Relaxed structures: P63/mmc WB2(0001) on I-42m Cu2CdSiTe4(103)

8 cells of WB2(0001) on 1 of Cu2CdSiTe4(103), with [11-20] along [010]; the film is strained by +4.8% and +1.8% in the plane and −1.6% along its normal. The learned potential PET-MAD placed the film on the substrate, for up to three pairs of terminations. DFT then relaxed up to 6 Å on each side of the interface, with the rest of the substrate held and the rest of the film rigid, and the same atoms of each slab alone.

The interface (64 B, 7 Cd, 14 Cu, 7 Si, 28 Te and 32 W atoms), relaxed in r2SCAN+rVV10:
152
Lattice="6.1193 0 0 -3.0596 10.9083 0 0 0 50.4" pbc="T T F"
Te 1.864 9.745 7.229
Te 2.077 5.225 7.638
Cu 3.164 0.31 8.023
Cd 0.611 7.434 8.358
Te 1.204 1.507 8.804
Cu 0.483 4.099 9.102
Si 3.13 10.191 9.357
Te -1.685 8.062 9.92
Cu 2.776 5.985 9.974
Te 4.625 4.168 10.61
Cd 3.063 1.815 10.955
Te 1.655 10.467 11.437
Cu -0.02 8.546 11.802
Te 1.409 6.438 12.101
Si 0 4.405 12.652
Te 1.405 2.363 13.232
Cu 0 0.238 13.479
Te -1.405 9.231 13.86
Cd 3.06 6.979 14.305
Te 4.714 4.727 14.75
Cu 3.06 2.813 15.132
Te 4.465 0.688 15.379
Si 0 9.554 15.958
Te 1.405 7.512 16.538
Cu 0 5.387 16.785
Te 1.655 3.472 17.167
Cd 0 1.22 17.611
Te -1.405 9.876 18.056
Cu 3.06 7.962 18.438
Te 4.465 5.837 18.685
Si 3.06 3.795 19.265
Te 4.465 1.753 19.844
Cu 0 10.536 20.091
Te 1.655 8.621 20.473
Cd 0 6.369 20.918
Te 1.655 4.117 21.363
Cu 0 2.202 21.744
Te 1.405 0.077 21.991
Si 3.06 8.944 22.571
Te -1.655 6.902 23.151
Cu 3.06 4.777 23.398
Te 4.714 2.862 23.779
Cd 2.942 0.758 24.304
Te 1.473 9.274 24.527
Cu 0.129 7.169 24.953
Te 1.586 5.15 25.362
Si -0.195 3.481 26.005
Te 1.014 1.124 26.382
Cu 3.063 9.662 26.402
Te -1.35 7.85 27.058
Cd -1.061 5.012 28.175
Cu 1.497 0.668 28.843
Te 1.832 9.507 28.762
Te 3.43 2.625 28.861
Te 1.816 5.836 28.857
Si -1.147 9.303 29.131
W 3.464 4.834 30.833
W 5.084 2.107 30.94
W 0.275 4.833 30.913
W -1.243 7.514 30.915
W 1.823 7.638 30.866
W -2.758 10.319 30.888
W 0.321 10.343 30.893
W 1.741 2.155 30.959
B 4.912 0.341 32.388
B 1.847 0.36 32.386
B 0.33 3.098 32.449
B 3.393 3.06 32.371
B -1.203 5.753 32.404
B 1.85 5.779 32.35
B 0.295 8.519 32.35
B 3.381 8.5 32.359
B 0.335 4.878 33.049
B 3.379 4.865 33.021
B -1.219 7.608 33.035
B 1.841 7.595 33.033
B 1.86 2.163 33.073
B 4.906 2.155 33.061
B -2.731 10.323 33.066
B 0.307 10.342 33.051
W 1.843 0.33 34.642
W 4.906 0.317 34.635
W 3.386 3.086 34.63
W -1.221 5.785 34.633
W 1.856 5.8 34.602
W 0.315 8.53 34.629
W 3.372 8.531 34.625
W 0.317 3.082 34.666
B 0.316 1.259 36.18
B 3.376 1.259 36.18
B 1.846 2.165 36.18
B 4.906 2.165 36.18
B 1.846 3.986 36.18
B 4.906 3.986 36.18
B 0.316 4.892 36.18
B 3.376 4.892 36.18
B 0.316 6.713 36.18
B 3.376 6.713 36.18
B -1.214 7.619 36.18
B 1.846 7.619 36.18
B -1.214 9.44 36.18
B 1.846 9.44 36.18
B -2.743 10.346 36.18
B 0.316 10.346 36.18
W 1.847 0.344 37.721
W 4.906 0.344 37.721
W 0.317 3.072 37.721
W 3.376 3.072 37.721
W -1.213 5.799 37.721
W 1.847 5.799 37.721
W 0.317 8.526 37.721
W 3.376 8.526 37.721
B 1.846 2.152 39.279
B 4.906 2.152 39.279
B 0.317 4.88 39.279
B 3.376 4.88 39.279
B -1.213 7.607 39.279
B 1.846 7.607 39.279
B -2.743 10.334 39.279
B 0.317 10.334 39.279
B 1.848 0.343 39.929
B 4.907 0.343 39.929
B 0.318 3.07 39.929
B 3.378 3.07 39.929
B -1.212 5.797 39.929
B 1.848 5.797 39.929
B 0.318 8.524 39.929
B 3.378 8.524 39.929
W 1.851 2.154 41.506
W 4.911 2.154 41.506
W 0.321 4.881 41.506
W 3.381 4.881 41.506
W -1.208 7.608 41.506
W 1.851 7.608 41.506
W -2.738 10.335 41.506
W 0.321 10.335 41.506
B 1.848 0.332 43.038
B 4.908 0.332 43.038
B 0.32 1.232 43.021
B 3.38 1.232 43.021
B 0.319 3.059 43.038
B 3.378 3.059 43.038
B 1.85 3.959 43.021
B 4.91 3.959 43.021
B -1.211 5.786 43.038
B 1.848 5.786 43.038
B 0.32 6.686 43.021
B 3.38 6.686 43.021
B 0.319 8.513 43.038
B 3.378 8.513 43.038
B -1.21 9.414 43.021
B 1.85 9.414 43.021

The strained slab of P63/mmc WB2(0001) alone (64 B and 32 W atoms), relaxed in r2SCAN+rVV10:
96
Lattice="6.1193 0 0 -3.0596 10.9083 0 0 0 25.6" pbc="T T F"
W 1.807 2.207 6.727
W 4.867 2.207 6.727
W 0.277 4.934 6.727
W 3.337 4.934 6.727
W -1.252 7.661 6.727
W 1.807 7.661 6.727
W -2.782 10.388 6.727
W 0.277 10.388 6.727
B 1.806 0.409 8.186
B 4.866 0.409 8.186
B 0.276 3.136 8.186
B 3.336 3.136 8.186
B -1.253 5.863 8.186
B 1.806 5.863 8.186
B 0.276 8.591 8.186
B 3.336 8.591 8.186
B 1.806 2.226 8.831
B 4.866 2.226 8.831
B 0.276 4.953 8.831
B 3.336 4.953 8.831
B -1.253 7.68 8.831
B 1.806 7.68 8.831
B -2.783 10.407 8.831
B 0.276 10.407 8.831
W 1.806 0.409 10.442
W 4.866 0.409 10.442
W 0.277 3.136 10.442
W 3.336 3.136 10.442
W -1.253 5.863 10.442
W 1.806 5.863 10.442
W 0.277 8.59 10.442
W 3.336 8.59 10.442
B 0.276 1.325 11.986
B 3.336 1.325 11.986
B 1.806 2.232 11.986
B 4.866 2.232 11.986
B 1.806 4.053 11.986
B 4.866 4.053 11.986
B 0.276 4.958 11.986
B 3.336 4.958 11.986
B 0.276 6.78 11.986
B 3.336 6.78 11.986
B -1.253 7.686 11.986
B 1.806 7.686 11.986
B -1.253 9.507 11.986
B 1.806 9.507 11.986
B -2.783 10.413 11.986
B 0.276 10.413 11.986
W 1.807 0.411 13.528
W 4.866 0.411 13.528
W 0.277 3.138 13.528
W 3.337 3.138 13.528
W -1.253 5.865 13.528
W 1.807 5.865 13.528
W 0.277 8.592 13.528
W 3.337 8.592 13.528
B 1.807 2.219 15.085
B 4.866 2.219 15.085
B 0.277 4.946 15.085
B 3.337 4.946 15.085
B -1.253 7.673 15.085
B 1.807 7.673 15.085
B -2.783 10.4 15.085
B 0.277 10.4 15.085
B 1.808 0.41 15.736
B 4.868 0.41 15.736
B 0.278 3.137 15.736
B 3.338 3.137 15.736
B -1.252 5.864 15.736
B 1.808 5.864 15.736
B 0.278 8.591 15.736
B 3.338 8.591 15.736
W 1.811 2.221 17.312
W 4.871 2.221 17.312
W 0.282 4.948 17.312
W 3.341 4.948 17.312
W -1.248 7.675 17.312
W 1.811 7.675 17.312
W -2.778 10.402 17.312
W 0.282 10.402 17.312
B 1.809 0.398 18.845
B 4.868 0.398 18.845
B 0.28 1.299 18.828
B 3.34 1.299 18.828
B 0.279 3.125 18.845
B 3.338 3.125 18.845
B 1.81 4.026 18.828
B 4.87 4.026 18.828
B -1.251 5.853 18.845
B 1.809 5.853 18.845
B 0.28 6.753 18.828
B 3.34 6.753 18.828
B 0.279 8.58 18.845
B 3.338 8.58 18.845
B -1.249 9.48 18.828
B 1.81 9.48 18.828

The interface (64 B, 7 Cd, 14 Cu, 7 Si, 28 Te and 32 W atoms), relaxed in r2SCAN+rVV10:
152
Lattice="6.1193 0 0 -3.0596 10.9083 0 0 0 50.4" pbc="T T F"
Te 1.325 1.288 7.269
Te -1.546 8.078 8.066
Si -2.596 10.256 8.389
Te 4.889 4.119 8.896
Cu 3.477 6.166 9.281
Cd 3.125 1.987 9.36
Te 1.569 10.469 9.9
Cu -0.15 8.532 10.18
Te 1.353 6.479 10.544
Si 0.002 4.386 11.067
Te 1.43 2.363 11.634
Cu -0.011 0.261 11.889
Te -1.43 9.24 12.295
Cd 3.06 6.979 12.727
Te 4.714 4.727 13.171
Cu 3.06 2.813 13.553
Te 4.465 0.688 13.8
Si 0 9.554 14.38
Te 1.405 7.512 14.959
Cu 0 5.387 15.206
Te 1.655 3.472 15.588
Cd 0 1.22 16.033
Te -1.405 9.876 16.478
Cu 3.06 7.962 16.86
Te 4.465 5.837 17.106
Si 3.06 3.795 17.686
Te 4.465 1.753 18.266
Cu 0 10.536 18.513
Te 1.655 8.621 18.894
Cd 0 6.369 19.339
Te 1.655 4.117 19.784
Cu 0 2.202 20.166
Te 1.405 0.077 20.413
Si 3.06 8.944 20.992
Te -1.655 6.902 21.572
Cu 3.06 4.777 21.819
Te 4.714 2.862 22.201
Cd 3.06 0.61 22.646
Te 1.655 9.266 23.09
Cu 0 7.351 23.472
Te 1.405 5.227 23.719
Si 0 3.185 24.299
Te 1.365 1.103 24.85
Cu 3.053 9.837 25.178
Te -1.25 8.129 25.513
Cd 3.406 5.83 25.636
Te 4.767 3.504 26.51
Cu 3.047 1.602 26.685
Te 1.303 10.278 27.006
Te 1.409 6.235 27.738
Cd -2.748 10.807 28.705
Te 1.755 2.459 28.907
Cu -0.37 4.699 28.861
Te -1.475 7.746 28.939
Cu 3.24 5.046 29.044
Si 1.488 8.483 29.026
W 1.547 6.005 30.948
W 1.717 0.541 31.03
W 0.008 3.235 31.009
W 3.33 3.284 30.999
W -1.429 5.96 31.006
W 0.029 8.783 31.003
W 3.128 8.77 30.96
W 4.639 0.55 31.057
B 1.644 2.344 32.465
B 4.705 2.309 32.528
B 0.108 5.062 32.471
B 3.133 5.086 32.461
B -1.46 7.796 32.478
B 1.6 7.805 32.45
B 0.105 10.53 32.525
B 3.155 10.538 32.475
B 0.121 3.247 33.138
B 3.151 3.263 33.141
B 1.615 5.981 33.097
B 3.13 8.713 33.131
B 1.628 0.533 33.156
B 4.699 0.523 33.151
B -1.446 5.996 33.15
B 0.094 8.711 33.156
W 1.634 2.346 34.725
W 0.099 5.07 34.732
W 3.146 5.071 34.723
W -1.441 7.788 34.719
W 1.625 7.798 34.728
W 3.164 10.524 34.745
W 4.69 2.349 34.753
W 0.091 10.52 34.756
B 1.626 0.521 36.28
B 4.686 0.521 36.28
B 0.096 1.427 36.28
B 3.156 1.427 36.28
B 0.096 3.248 36.28
B 3.156 3.248 36.28
B 1.626 4.154 36.28
B 4.686 4.154 36.28
B -1.434 5.975 36.28
B 1.626 5.975 36.28
B 0.096 6.881 36.28
B 3.156 6.881 36.28
B 0.096 8.702 36.28
B 3.156 8.702 36.28
B -1.434 9.608 36.28
B 1.626 9.608 36.28
W 1.627 2.341 37.821
W 4.686 2.341 37.821
W 0.097 5.069 37.821
W 3.156 5.069 37.821
W -1.433 7.796 37.821
W 1.627 7.796 37.821
W 0.097 10.523 37.821
W 3.156 10.523 37.821
B 1.626 0.533 39.379
B 4.686 0.533 39.379
B 0.097 3.261 39.379
B 3.156 3.261 39.379
B -1.433 5.988 39.379
B 1.627 5.988 39.379
B 0.097 8.715 39.379
B 3.156 8.715 39.379
B 1.628 2.343 40.029
B 4.687 2.343 40.029
B 0.098 5.07 40.029
B 3.158 5.07 40.029
B -1.432 7.797 40.029
B 1.628 7.797 40.029
B 0.098 10.524 40.029
B 3.158 10.524 40.029
W 1.631 0.532 41.606
W 4.691 0.532 41.606
W 0.101 3.259 41.606
W 3.161 3.259 41.606
W -1.428 5.986 41.606
W 1.631 5.986 41.606
W 0.101 8.713 41.606
W 3.161 8.713 41.606
B 0.1 1.454 43.121
B 3.16 1.454 43.121
B 1.628 2.354 43.138
B 4.688 2.354 43.138
B 1.63 4.181 43.121
B 4.69 4.181 43.121
B 0.099 5.081 43.138
B 3.158 5.081 43.138
B 0.1 6.908 43.121
B 3.16 6.908 43.121
B -1.431 7.808 43.138
B 1.628 7.808 43.138
B -1.43 9.635 43.121
B 1.63 9.635 43.121
B 0.099 10.535 43.138
B 3.158 10.535 43.138
